Relaxed crystal structures

LuGa3 (Pm-3m), relaxed in PBE:
{"group": "Pm-3m", "cell": {"a": 4.215}, "sites": [["Lu", "1a", 0, 0, 0], ["Ga", "3c", 0, 0.5, 0.5]]}

BaAc3 (Pm-3m), relaxed in PBE:
{"group": "Pm-3m", "cell": {"a": 5.757}, "sites": [["Ba", "1a", 0, 0, 0], ["Ac", "3c", 0, 0.5, 0.5]]}

LaAc3 (Pm-3m), relaxed in PBE:
{"group": "Pm-3m", "cell": {"a": 5.573}, "sites": [["La", "1a", 0, 0, 0], ["Ac", "3c", 0, 0.5, 0.5]]}

CaAc3 (Pm-3m), relaxed in PBE:
{"group": "Pm-3m", "cell": {"a": 5.61}, "sites": [["Ca", "1a", 0, 0, 0], ["Ac", "3c", 0, 0.5, 0.5]]}

SrAc3 (Pm-3m), relaxed in PBE:
{"group": "Pm-3m", "cell": {"a": 5.708}, "sites": [["Sr", "1a", 0, 0, 0], ["Ac", "3c", 0, 0.5, 0.5]]}
